Relaxed structures from a DFT study of Ti on Si's site at the C core of the basal 90° Shockley partial in SiC (P63mc)

They can include metastable forms and reference structures, such as a clean host or a free molecule. Learned potentials proposed many of the starting structures, and made any amorphous part.

The defect in the dipole's cell (C448Si447Ti), relaxed in r2SCAN:
896
Lattice="19.5527 -20.1928 -1.5565 17.7566 20.1928 1.5522 0 0 12.3107" pbc="T T T"
C 8.895 -5.511 -0.068
C 17.58 -17.965 -0.014
Si 19.37 -17.34 -0.009
C 19.455 -15.448 -0.01
Si 15.939 -14.796 -0.011
Si 21.242 -14.82 -0.01
C 15.97 -12.907 -0.011
C 21.283 -12.918 -0.012
Si 14.206 -12.278 -0.012
Si 19.512 -12.287 -0.011
Si 24.85 -12.301 -0.017
C 14.205 -10.405 -0.013
C 19.521 -10.395 -0.011
C 24.864 -10.391 -0.012
Si 12.43 -9.796 -0.015
Si 17.742 -9.766 -0.011
Si 23.083 -9.751 -0.011
Si 28.433 -9.755 -0.014
C 12.414 -7.923 -0.021
C 17.721 -7.874 -0.011
C 23.076 -7.841 -0.009
C 28.443 -7.826 -0.008
Si 8.885 -7.36 -0.037
Si 14.173 -7.29 -0.014
Si 19.49 -7.24 -0.01
Si 24.858 -7.194 -0.008
Si 30.236 -7.202 -0.016
C 14.134 -5.415 -0.011
C 19.437 -5.351 -0.008
C 24.83 -5.283 -0.003
C 30.263 -5.286 -0.02
Si 10.654 -4.902 -0.026
Si 5.415 -4.813 -0.024
Si 15.876 -4.752 -0.008
Si 21.201 -4.705 -0.009
Si 32.084 -4.688 -0.011
Si 26.619 -4.615 0.031
C 10.677 -3.076 -0.025
C 5.502 -2.923 -0.02
C 15.776 -2.86 -0.001
C 21.086 -2.81 -0.011
C 32.166 -2.782 -0.017
Si 13.99 -2.262 0.002
Si 3.801 -2.236 0.01
Si 19.265 -2.198 -0.006
Si 24.641 -2.114 0.012
Si 30.377 -2.107 -0.029
C 13.775 -0.372 0.027
C 19.053 -0.313 -0.003
C 36.016 -0.303 -0.006
C 26.564 -2.682 0.092
C 4.071 -0.341 0.071
Si 11.962 0.203 0.062
Si 5.947 0.257 0.104
Si 27.169 0.537 0.371
Ti 9.252 0.236 1.103
C 8.101 -3.023 1.355
Si 25.077 0.534 1.404
C 20.232 -17.978 1.533
Si 22.038 -17.358 1.537
C 22.118 -15.462 1.531
C 16.806 -15.433 1.527
Si 18.584 -14.808 1.528
Si 23.917 -14.843 1.526
C 13.326 -12.885 1.528
C 18.623 -12.912 1.527
C 23.953 -12.932 1.524
Si 16.856 -12.282 1.527
Si 22.177 -12.291 1.527
C 11.549 -10.415 1.525
C 16.86 -10.4 1.526
C 22.19 -10.391 1.528
C 27.539 -10.4 1.525
Si 9.773 -9.812 1.523
Si 15.085 -9.78 1.526
Si 20.408 -9.76 1.528
Si 25.759 -9.748 1.527
C 9.766 -7.949 1.51
C 15.065 -7.898 1.525
C 20.391 -7.86 1.529
C 25.762 -7.826 1.53
Si 11.532 -7.334 1.524
Si 16.825 -7.258 1.528
Si 22.167 -7.223 1.53
Si 27.55 -7.183 1.535
C 6.265 -5.454 1.512
C 11.514 -5.475 1.527
C 16.774 -5.373 1.531
C 22.119 -5.328 1.531
C 27.558 -5.264 1.547
Si 8.041 -4.878 1.452
Si 13.248 -4.799 1.527
Si 18.527 -4.726 1.531
Si 23.892 -4.673 1.534
Si 29.386 -4.653 1.533
C 2.898 -2.867 1.539
C 13.176 -2.915 1.539
C 18.412 -2.833 1.533
C 23.775 -2.78 1.536
C 29.456 -2.757 1.533
Si 6.404 -2.354 1.514
Si 11.403 -2.337 1.521
Si 16.61 -2.219 1.54
Si 21.938 -2.174 1.533
Si 33.121 -2.173 1.527
C 1.353 -0.314 1.55
C 21.691 -0.292 1.53
C 33.363 -0.28 1.5
Si 19.891 0.328 1.54
Si 35.164 0.337 1.524
Si 29.927 0.394 1.524
C 8.899 2.232 1.469
C 19.721 2.22 1.541
Si 5.176 2.808 1.548
Si 10.728 2.771 1.534
Si 16.146 2.819 1.546
Si 21.465 2.865 1.54
Si 31.858 2.893 1.544
C 5.246 4.707 1.539
C 10.682 4.675 1.536
C 16.062 4.71 1.543
C 21.393 4.749 1.545
C 31.921 4.778 1.543
Si 7.051 5.327 1.518
Si 12.465 5.32 1.542
Si 17.833 5.354 1.543
Si 28.425 5.455 1.548
C 7.075 7.245 1.53
C 12.442 7.231 1.542
C 17.795 7.25 1.543
C 23.116 7.281 1.547
C 28.425 7.319 1.542
Si 10.653 7.861 1.54
Si 16.01 7.869 1.543
Si 21.34 7.886 1.544
Si 26.65 7.912 1.547
C 10.658 9.778 1.543
C 16.006 9.765 1.544
C 21.328 9.764 1.542
C 26.643 9.772 1.537
Si 14.229 10.403 1.544
Si 19.558 10.396 1.543
Si 24.867 10.38 1.539
C 24.867 12.247 1.533
C 14.253 12.31 1.547
C 19.574 12.288 1.544
Si 16.042 12.93 1.546
Si 21.35 12.899 1.541
C 16.099 14.825 1.549
C 21.394 14.782 1.542
Si 17.896 15.451 1.549
Si 27.662 -2.091 1.607
C 11.143 -0.481 1.583
C 16.387 -0.333 1.557
Si 3.161 0.308 1.566
Si 14.562 0.28 1.581
C 3.352 2.2 1.552
C 14.373 2.174 1.551
C 30.083 2.287 1.558
C 24.909 2.386 1.551
Si 26.661 2.99 1.602
C 26.663 4.845 1.573
Si 23.144 5.403 1.551
C 18.01 17.348 1.555
Si 16.261 17.995 1.552
C 6.818 -0.509 1.747
C 28.156 -0.239 1.737
C 8.277 -0.579 2.596
Si 8.828 -2.376 2.921
Si 8.884 -7.345 3.044
C 8.882 -5.485 3.019
Si 10.625 -4.845 3.05
Si 24.682 -2.118 3.044
C 24.408 -0.236 3.001
C 30.821 -0.248 3.014
Si 22.552 0.36 3.049
Si 7.921 2.773 3
C 17.575 -17.964 3.066
Si 19.366 -17.34 3.069
C 19.452 -15.447 3.068
Si 15.949 -14.783 3.067
Si 21.24 -14.819 3.068
C 15.977 -12.899 3.067
C 21.281 -12.918 3.066
Si 14.208 -12.28 3.068
Si 19.51 -12.287 3.067
Si 24.851 -12.301 3.063
C 14.207 -10.408 3.066
C 19.52 -10.395 3.067
C 24.865 -10.391 3.066
Si 12.433 -9.8 3.064
Si 17.741 -9.768 3.067
Si 23.083 -9.751 3.067
Si 28.433 -9.754 3.067
C 12.42 -7.933 3.059
C 17.72 -7.875 3.067
C 23.076 -7.841 3.068
C 28.443 -7.825 3.075
Si 14.175 -7.29 3.063
Si 19.489 -7.241 3.068
Si 24.859 -7.195 3.069
Si 30.236 -7.202 3.076
C 14.136 -5.414 3.064
C 19.435 -5.352 3.07
C 24.832 -5.286 3.069
C 30.265 -5.286 3.084
Si 5.42 -4.812 3.06
Si 15.875 -4.749 3.069
Si 21.199 -4.707 3.07
Si 32.09 -4.695 3.074
Si 26.622 -4.618 3.076
C 10.587 -2.958 3.059
C 5.516 -2.927 3.062
C 15.771 -2.856 3.077
C 21.079 -2.815 3.07
C 32.186 -2.801 3.078
C 26.572 -2.686 3.078
Si 13.978 -2.253 3.081
Si 3.799 -2.243 3.075
Si 19.262 -2.199 3.073
Si 30.415 -2.111 3.07
C 13.69 -0.37 3.136
C 3.995 -0.343 3.102
C 19.043 -0.315 3.072
C 36.006 -0.301 3.074
Si 0.508 0.323 3.092
Si 5.791 0.259 3.143
Si 17.243 0.31 3.084
Si 32.565 0.361 3.052
C 6.064 2.149 3.073
C 11.648 2.113 3.088
C 17.065 2.203 3.081
C 22.352 2.247 3.081
C 32.711 2.255 3.076
C 27.526 2.376 3.148
Si 13.443 2.777 3.091
Si 18.82 2.843 3.078
Si 24.068 2.929 3.101
Si 34.485 2.871 3.076
Si 29.276 2.997 3.093
C 7.939 4.682 3.052
C 13.37 4.679 3.082
C 18.737 4.73 3.081
C 24.028 4.8 3.1
C 29.299 4.849 3.082
Si 9.751 5.294 3.073
Si 15.152 5.333 3.083
Si 20.497 5.373 3.082
Si 25.781 5.443 3.107
Si 31.069 5.434 3.082
C 9.756 7.22 3.079
C 15.119 7.238 3.083
C 20.461 7.262 3.082
C 25.768 7.309 3.09
Si 7.975 7.874 3.075
Si 13.331 7.863 3.083
Si 18.681 7.878 3.082
Si 23.992 7.902 3.085
Si 29.31 7.915 3.082
C 13.332 9.77 3.084
C 18.672 9.765 3.082
C 23.983 9.768 3.079
Si 11.553 10.423 3.083
Si 16.899 10.399 3.083
Si 22.212 10.39 3.08
C 11.57 12.347 3.086
C 16.921 12.298 3.084
C 22.22 12.272 3.079
Si 18.702 12.919 3.083
Si 23.994 12.868 3.072
Si 13.368 12.953 3.084
C 18.759 14.81 3.086
C 13.415 14.853 3.085
Si 20.545 15.43 3.083
Si 15.225 15.468 3.087
C 15.332 17.367 3.088
Si 18.919 17.981 3.093
Si 11.793 0.203 3.17
Si 27.876 0.564 3.443
Si 8.334 0.223 4.34
C 8.064 -3.019 4.505
Si 29.971 0.539 4.472
C 8.783 2.094 4.517
C 20.23 -17.977 4.607
Si 22.035 -17.356 4.612
C 22.116 -15.461 4.606
C 16.804 -15.435 4.606
Si 18.583 -14.809 4.608
Si 23.915 -14.842 4.601
C 13.322 -12.892 4.607
C 18.623 -12.913 4.606
C 23.951 -12.932 4.601
Si 16.856 -12.282 4.607
Si 22.176 -12.291 4.604
C 11.55 -10.415 4.603
C 16.86 -10.399 4.606
C 22.19 -10.391 4.605
C 27.539 -10.401 4.603
Si 9.773 -9.813 4.598
Si 15.085 -9.778 4.605
Si 20.408 -9.759 4.606
Si 25.76 -9.747 4.605
C 9.767 -7.95 4.583
C 15.064 -7.895 4.604
C 20.393 -7.859 4.607
C 25.761 -7.825 4.609
Si 11.531 -7.33 4.589
Si 16.825 -7.258 4.606
Si 22.17 -7.22 4.607
Si 27.545 -7.174 4.614
C 6.26 -5.463 4.594
C 11.512 -5.468 4.582
C 16.773 -5.373 4.608
C 22.126 -5.323 4.608
C 27.536 -5.24 4.626
Si 8.025 -4.875 4.559
Si 13.251 -4.804 4.602
Si 18.527 -4.726 4.609
Si 23.904 -4.666 4.607
Si 29.341 -4.602 4.609
C 2.9 -2.861 4.615
C 13.186 -2.923 4.612
C 18.411 -2.834 4.612
C 23.809 -2.764 4.599
C 29.339 -2.628 4.605
Si 11.419 -2.373 4.625
Si 6.388 -2.295 4.609
Si 16.611 -2.218 4.615
Si 21.949 -2.172 4.602
Si 33.131 -2.173 4.608
C 1.367 -0.315 4.637
C 16.402 -0.332 4.621
C 21.692 -0.292 4.579
C 33.364 -0.282 4.606
Si 14.589 0.284 4.635
Si 19.89 0.328 4.6
Si 35.162 0.338 4.616
Si 25.117 0.387 4.6
C 3.366 2.193 4.636
C 14.392 2.178 4.623
C 19.717 2.22 4.616
C 24.956 2.285 4.632
C 30.141 2.389 4.621
Si 10.676 2.686 4.604
Si 5.196 2.793 4.635
Si 16.156 2.823 4.62
Si 21.459 2.865 4.617
Si 31.891 2.935 4.617
C 10.65 4.623 4.614
C 5.251 4.698 4.622
C 16.068 4.713 4.62
C 21.39 4.75 4.621
C 26.661 4.832 4.649
C 31.94 4.807 4.619
Si 7.055 5.319 4.603
Si 12.448 5.297 4.619
Si 17.837 5.356 4.62
Si 23.138 5.415 4.627
Si 28.424 5.445 4.631
C 7.075 7.24 4.613
C 12.433 7.218 4.62
C 17.797 7.251 4.621
C 23.113 7.289 4.624
C 28.425 7.313 4.623
Si 10.652 7.861 4.618
Si 16.012 7.87 4.62
Si 21.338 7.89 4.621
Si 26.65 7.911 4.626
C 10.658 9.778 4.621
C 16.007 9.766 4.621
C 21.327 9.767 4.619
C 26.643 9.771 4.615
Si 14.23 10.406 4.622
Si 19.557 10.397 4.621
Si 24.868 10.382 4.616
C 14.253 12.313 4.623
C 19.574 12.288 4.621
C 24.868 12.253 4.61
Si 16.043 12.932 4.623
Si 21.35 12.9 4.619
C 16.099 14.826 4.625
C 21.397 14.784 4.619
Si 17.896 15.453 4.625
C 18.009 17.351 4.63
Si 16.258 17.996 4.629
Si 27.38 -2.063 4.674
C 6.583 -0.392 4.701
Si 3.188 0.302 4.663
Si 26.667 2.972 4.675
C 11.02 -0.542 4.83
C 26.893 -0.232 4.799
C 9.485 -0.558 5.528
Si 8.978 -2.393 5.977
C 17.58 -17.965 6.141
Si 19.369 -17.341 6.147
C 19.454 -15.448 6.146
Si 15.939 -14.796 6.144
Si 21.241 -14.821 6.146
C 15.97 -12.907 6.144
C 21.282 -12.918 6.144
Si 14.206 -12.278 6.143
Si 19.511 -12.287 6.144
Si 24.851 -12.303 6.139
C 14.205 -10.406 6.142
C 19.521 -10.395 6.144
C 24.865 -10.393 6.143
Si 12.43 -9.796 6.141
Si 17.743 -9.766 6.144
Si 23.083 -9.752 6.144
Si 28.434 -9.754 6.142
C 12.414 -7.923 6.136
C 17.722 -7.874 6.144
C 23.076 -7.841 6.146
C 28.444 -7.826 6.148
Si 8.885 -7.359 6.12
Si 14.173 -7.287 6.142
Si 19.49 -7.24 6.145
Si 24.858 -7.194 6.148
Si 30.236 -7.202 6.139
C 8.893 -5.511 6.093
C 14.133 -5.41 6.145
C 19.438 -5.351 6.147
C 30.263 -5.285 6.135
Si 10.648 -4.894 6.135
Si 5.411 -4.813 6.131
Si 15.876 -4.751 6.148
Si 21.202 -4.705 6.146
Si 32.084 -4.687 6.144
C 10.656 -3.063 6.145
C 5.492 -2.926 6.131
C 21.086 -2.81 6.143
C 32.167 -2.782 6.139
Si 19.266 -2.198 6.148
Si 30.377 -2.107 6.127
C 24.232 -0.26 6.103
C 36.016 -0.303 6.148
C 30.645 -0.216 6.079
Si 22.487 0.351 6.129
Si 32.499 0.371 6.124
C 11.684 2.12 6.143
Si 7.947 2.733 6.104
C 7.953 4.655 6.135
Si 9.756 5.288 6.15
C 24.83 -5.283 6.152
Si 26.619 -4.615 6.187
C 15.776 -2.86 6.154
C 26.564 -2.682 6.247
Si 13.991 -2.257 6.156
Si 3.793 -2.236 6.163
Si 24.641 -2.114 6.167
C 13.784 -0.369 6.179
C 4.049 -0.342 6.227
C 19.055 -0.313 6.151
Si 11.99 0.224 6.217
Si 0.504 0.324 6.165
Si 17.24 0.31 6.163
C 6.092 2.148 6.189
C 17.064 2.203 6.162
C 22.342 2.246 6.152
C 32.699 2.256 6.155
C 27.513 2.353 6.227
Si 13.461 2.793 6.154
Si 18.821 2.84 6.158
Si 24.063 2.933 6.154
Si 29.267 2.945 6.175
Si 34.481 2.867 6.158
C 13.378 4.688 6.157
C 18.737 4.728 6.159
C 24.025 4.802 6.159
C 29.292 4.818 6.168
Si 15.157 5.338 6.157
Si 20.498 5.372 6.16
Si 25.78 5.441 6.181
Si 31.062 5.423 6.16
C 9.757 7.216 6.155
C 15.122 7.24 6.159
C 20.461 7.261 6.16
C 25.768 7.307 6.167
Si 7.976 7.873 6.152
Si 13.333 7.861 6.157
Si 18.681 7.878 6.16
Si 23.992 7.901 6.162
Si 29.31 7.916 6.159
C 13.334 9.767 6.159
C 18.672 9.765 6.159
C 23.983 9.768 6.156
Si 11.556 10.418 6.16
Si 16.899 10.4 6.16
Si 22.211 10.389 6.158
C 11.576 12.335 6.164
C 16.92 12.299 6.162
C 22.218 12.269 6.157
Si 18.702 12.92 6.161
Si 23.992 12.864 6.151
Si 13.371 12.95 6.164
C 13.421 14.85 6.167
C 18.758 14.811 6.162
Si 20.545 15.433 6.16
Si 15.228 15.467 6.165
C 15.339 17.365 6.168
Si 18.92 17.982 6.171
Si 5.917 0.25 6.284
Si 27.169 0.537 6.527
Si 9.412 0.204 7.354
C 8.073 -3.031 7.519
Si 8.032 -4.881 7.612
Si 25.077 0.534 7.559
C 8.966 2.099 7.577
C 20.231 -17.979 7.689
Si 22.037 -17.359 7.692
C 22.117 -15.463 7.686
C 16.806 -15.433 7.683
Si 18.583 -14.808 7.683
Si 23.916 -14.844 7.679
C 13.326 -12.886 7.683
C 18.623 -12.912 7.683
C 23.951 -12.933 7.679
Si 16.856 -12.283 7.682
Si 22.177 -12.291 7.682
C 11.549 -10.416 7.681
C 16.861 -10.4 7.682
C 22.19 -10.391 7.683
C 27.54 -10.401 7.679
Si 9.773 -9.813 7.678
Si 15.085 -9.78 7.681
Si 20.408 -9.76 7.684
Si 25.76 -9.748 7.682
C 9.767 -7.95 7.665
C 15.065 -7.898 7.679
C 20.392 -7.861 7.684
C 25.763 -7.827 7.686
Si 11.532 -7.331 7.679
Si 16.826 -7.259 7.683
Si 22.167 -7.223 7.685
Si 27.55 -7.183 7.691
C 6.258 -5.458 7.668
C 11.512 -5.471 7.682
C 16.775 -5.374 7.685
C 22.119 -5.329 7.686
C 27.558 -5.264 7.702
Si 13.245 -4.792 7.683
Si 18.528 -4.726 7.686
Si 23.892 -4.673 7.689
Si 29.386 -4.653 7.688
C 2.892 -2.87 7.694
C 13.171 -2.901 7.694
C 18.415 -2.834 7.688
C 23.775 -2.78 7.691
C 29.456 -2.757 7.688
Si 6.374 -2.361 7.675
Si 11.399 -2.317 7.678
Si 16.614 -2.218 7.693
Si 21.938 -2.174 7.688
Si 33.121 -2.173 7.682
C 11.159 -0.426 7.739
C 1.345 -0.315 7.707
C 16.395 -0.332 7.709
C 21.69 -0.292 7.685
C 33.364 -0.28 7.656
Si 3.15 0.305 7.724
Si 14.576 0.282 7.732
Si 19.89 0.328 7.695
Si 35.165 0.336 7.679
Si 29.927 0.394 7.679
C 3.351 2.197 7.708
C 14.379 2.176 7.705
C 19.721 2.22 7.697
C 30.083 2.287 7.713
C 24.909 2.386 7.707
Si 5.178 2.803 7.704
Si 10.751 2.757 7.675
Si 16.15 2.821 7.701
Si 21.465 2.865 7.695
Si 31.858 2.893 7.699
C 5.245 4.704 7.695
C 10.685 4.662 7.69
C 16.064 4.712 7.698
C 21.393 4.749 7.7
C 26.663 4.845 7.729
C 31.921 4.778 7.698
Si 7.053 5.316 7.671
Si 12.467 5.317 7.697
Si 17.835 5.355 7.698
Si 23.144 5.403 7.706
Si 28.425 5.455 7.703
C 7.075 7.237 7.687
C 12.442 7.228 7.697
C 17.796 7.25 7.698
C 23.116 7.281 7.702
C 28.425 7.319 7.697
Si 10.653 7.858 7.695
Si 16.011 7.87 7.699
Si 21.34 7.886 7.699
Si 26.649 7.912 7.703
C 10.658 9.777 7.699
C 16.007 9.765 7.699
C 21.328 9.765 7.697
C 26.643 9.773 7.692
Si 14.23 10.403 7.7
Si 19.558 10.396 7.698
Si 24.867 10.38 7.694
C 24.867 12.248 7.688
C 14.253 12.31 7.702
C 19.573 12.287 7.699
Si 16.042 12.93 7.702
Si 21.349 12.899 7.696
C 16.099 14.825 7.704
C 21.392 14.781 7.696
Si 17.896 15.451 7.703
C 18.011 17.348 7.708
Si 16.261 17.995 7.706
Si 27.662 -2.092 7.763
Si 26.661 2.99 7.757
C 6.735 -0.522 7.899
C 28.157 -0.239 7.892
C 8.255 -0.526 8.593
Si 8.808 -2.355 9.064
Si 7.938 2.723 9.137
C 17.575 -17.964 9.221
Si 19.366 -17.34 9.225
C 19.452 -15.447 9.223
Si 15.949 -14.783 9.222
Si 21.239 -14.819 9.223
C 15.977 -12.899 9.222
C 21.281 -12.918 9.221
Si 14.208 -12.28 9.223
Si 19.51 -12.287 9.222
Si 24.852 -12.303 9.215
C 14.208 -10.408 9.221
C 19.52 -10.395 9.223
C 24.866 -10.392 9.22
Si 12.433 -9.801 9.218
Si 17.742 -9.768 9.222
Si 23.083 -9.752 9.222
Si 28.433 -9.754 9.221
C 12.421 -7.934 9.212
C 17.721 -7.875 9.222
C 23.076 -7.841 9.224
C 28.443 -7.826 9.23
Si 8.885 -7.348 9.198
Si 14.176 -7.29 9.216
Si 19.489 -7.241 9.223
Si 24.859 -7.195 9.224
Si 30.236 -7.202 9.232
C 8.881 -5.491 9.171
C 14.138 -5.414 9.215
C 19.436 -5.352 9.225
C 24.832 -5.286 9.225
C 30.265 -5.286 9.24
Si 5.411 -4.821 9.217
Si 10.619 -4.84 9.201
Si 15.878 -4.75 9.223
Si 21.199 -4.707 9.225
Si 32.091 -4.695 9.23
Si 26.622 -4.618 9.231
C 5.497 -2.942 9.223
C 10.575 -2.946 9.205
C 15.778 -2.857 9.229
C 21.08 -2.815 9.226
C 32.186 -2.801 9.234
C 26.572 -2.686 9.234
Si 13.99 -2.253 9.235
Si 3.788 -2.248 9.234
Si 19.263 -2.199 9.229
Si 24.682 -2.118 9.2
Si 30.415 -2.111 9.225
C 19.044 -0.315 9.228
C 36.004 -0.301 9.231
C 24.408 -0.236 9.156
C 30.822 -0.249 9.17
Si 0.506 0.322 9.249
Si 17.244 0.31 9.24
Si 22.551 0.36 9.204
Si 32.566 0.36 9.207
C 6.066 2.133 9.225
C 11.66 2.113 9.244
C 17.064 2.203 9.239
C 22.351 2.247 9.236
C 32.711 2.254 9.232
Si 13.448 2.78 9.246
Si 18.82 2.842 9.235
Si 34.485 2.87 9.232
Si 29.276 2.997 9.248
C 7.95 4.648 9.188
C 13.373 4.68 9.238
C 18.737 4.73 9.236
C 29.299 4.849 9.238
Si 9.756 5.282 9.224
Si 15.153 5.334 9.238
Si 20.497 5.373 9.238
Si 31.069 5.434 9.237
C 9.756 7.213 9.233
C 15.12 7.239 9.238
C 20.461 7.261 9.237
C 25.768 7.309 9.246
Si 7.977 7.872 9.227
Si 13.332 7.861 9.238
Si 18.681 7.877 9.237
Si 23.992 7.901 9.24
Si 29.31 7.914 9.237
C 13.332 9.769 9.239
C 18.671 9.765 9.237
C 23.982 9.768 9.234
Si 11.554 10.423 9.238
Si 16.898 10.399 9.238
Si 22.211 10.389 9.235
C 11.57 12.347 9.241
C 16.92 12.298 9.24
C 22.217 12.269 9.234
Si 18.701 12.918 9.239
Si 23.992 12.866 9.227
Si 13.369 12.953 9.24
C 18.756 14.808 9.241
C 13.415 14.853 9.241
Si 20.542 15.428 9.238
Si 15.226 15.468 9.242
C 15.333 17.367 9.243
Si 18.915 17.98 9.249
C 13.714 -0.37 9.285
C 3.975 -0.348 9.265
Si 5.767 0.239 9.296
Si 11.845 0.205 9.324
C 27.526 2.376 9.304
Si 24.068 2.929 9.256
C 24.028 4.8 9.256
Si 25.78 5.443 9.262
Si 27.876 0.564 9.599
Si 8.35 0.198 10.402
C 8.05 -3.034 10.639
Si 29.971 0.539 10.628
C 9.768 -7.952 10.737
Si 11.532 -7.331 10.741
C 6.255 -5.471 10.749
C 11.514 -5.469 10.73
Si 8.019 -4.885 10.704
C 21.691 -0.292 10.735
C 8.789 2.081 10.676
Si 7.057 5.312 10.742
C 20.231 -17.976 10.763
Si 22.036 -17.355 10.766
C 22.118 -15.46 10.76
C 16.804 -15.435 10.762
Si 18.583 -14.809 10.763
Si 23.917 -14.842 10.754
C 13.322 -12.892 10.762
C 18.623 -12.913 10.762
C 23.952 -12.931 10.754
Si 16.856 -12.282 10.762
Si 22.177 -12.291 10.759
C 11.55 -10.415 10.757
C 16.86 -10.399 10.762
C 22.19 -10.391 10.761
C 27.538 -10.402 10.757
Si 9.774 -9.814 10.753
Si 15.085 -9.778 10.759
Si 20.408 -9.759 10.761
Si 25.76 -9.747 10.76
C 15.064 -7.896 10.758
C 20.393 -7.859 10.762
C 25.761 -7.825 10.764
Si 16.825 -7.258 10.761
Si 22.17 -7.22 10.763
Si 27.545 -7.174 10.769
C 16.774 -5.374 10.763
C 22.126 -5.323 10.764
C 27.536 -5.24 10.781
Si 13.256 -4.809 10.754
Si 18.527 -4.727 10.764
Si 23.903 -4.666 10.762
Si 29.341 -4.602 10.765
C 2.898 -2.864 10.777
C 13.2 -2.932 10.76
C 18.412 -2.834 10.767
C 23.809 -2.764 10.754
C 29.339 -2.629 10.761
Si 11.438 -2.383 10.762
Si 6.383 -2.307 10.758
Si 16.612 -2.219 10.771
Si 21.949 -2.172 10.758
Si 33.131 -2.174 10.764
Si 27.38 -2.063 10.829
C 6.608 -0.409 10.835
C 1.365 -0.316 10.797
C 16.403 -0.333 10.779
C 33.364 -0.282 10.762
Si 3.185 0.301 10.821
Si 14.59 0.282 10.796
Si 19.889 0.327 10.757
Si 35.162 0.338 10.773
Si 25.117 0.387 10.755
C 3.365 2.192 10.79
C 14.387 2.177 10.783
C 19.716 2.22 10.772
C 24.956 2.285 10.788
C 30.141 2.389 10.777
Si 10.676 2.682 10.757
Si 5.196 2.79 10.781
Si 16.153 2.822 10.779
Si 21.459 2.865 10.772
Si 31.891 2.935 10.773
Si 26.667 2.971 10.831
C 10.65 4.62 10.769
C 5.252 4.695 10.772
C 16.067 4.712 10.776
C 21.39 4.75 10.776
C 26.661 4.832 10.804
C 31.94 4.807 10.774
Si 12.448 5.295 10.774
Si 17.836 5.355 10.776
Si 23.138 5.415 10.782
Si 28.425 5.445 10.786
C 7.076 7.236 10.76
C 12.433 7.217 10.775
C 17.797 7.251 10.776
C 23.112 7.289 10.779
C 28.425 7.312 10.778
Si 10.651 7.859 10.771
Si 16.012 7.869 10.776
Si 21.337 7.889 10.777
Si 26.65 7.911 10.781
C 10.658 9.777 10.775
C 16.007 9.765 10.777
C 21.326 9.766 10.774
C 26.643 9.77 10.77
Si 14.23 10.406 10.777
Si 19.556 10.396 10.776
Si 24.868 10.381 10.771
C 14.253 12.313 10.779
C 19.572 12.286 10.777
C 24.868 12.25 10.765
Si 16.042 12.931 10.779
Si 21.347 12.897 10.774
C 16.099 14.826 10.78
C 21.39 14.778 10.775
Si 17.895 15.452 10.781
C 18.009 17.35 10.787
Si 16.257 17.995 10.785
C 11.07 -0.555 10.934
C 26.893 -0.232 10.954
C 9.541 -0.641 11.482
Si 9.004 -2.41 12.083
C 30.644 -0.216 12.235
C 24.232 -0.26 12.259
Si 0.503 0.324 12.323
Si 17.238 0.309 12.321
Si 22.487 0.351 12.284
Si 32.498 0.371 12.28
C 11.656 2.108 12.31
C 6.09 2.152 12.34
C 17.063 2.202 12.318
C 22.343 2.246 12.307
C 32.699 2.256 12.311
Si 7.931 2.765 12.258
Si 13.448 2.785 12.315
Si 18.82 2.84 12.314
Si 24.063 2.933 12.31
Si 29.267 2.945 12.331
Si 34.481 2.867 12.314
C 7.946 4.677 12.278
C 13.372 4.683 12.314
C 18.737 4.728 12.315
C 24.025 4.802 12.314
C 29.292 4.818 12.324
Si 9.755 5.293 12.302
Si 15.153 5.335 12.313
Si 20.497 5.372 12.316
Si 25.78 5.44 12.336
Si 31.063 5.423 12.315
C 9.757 7.219 12.309
C 15.12 7.238 12.314
C 20.461 7.261 12.316
C 25.768 7.307 12.322
Si 7.976 7.872 12.304
Si 13.332 7.861 12.312
Si 18.681 7.877 12.315
Si 23.992 7.901 12.318
Si 29.31 7.916 12.314
C 13.333 9.767 12.314
C 18.671 9.765 12.315
C 23.983 9.767 12.312
Si 11.556 10.418 12.315
Si 16.898 10.399 12.316
Si 22.21 10.387 12.313
C 11.576 12.335 12.319
C 16.92 12.298 12.317
C 22.216 12.266 12.312
Si 18.701 12.919 12.316
Si 23.99 12.859 12.306
Si 13.371 12.95 12.32
C 13.42 14.849 12.323
C 18.757 14.81 12.319
Si 20.543 15.431 12.317
Si 15.228 15.467 12.321
C 15.339 17.365 12.324
Si 18.919 17.981 12.33
C 27.513 2.353 12.382
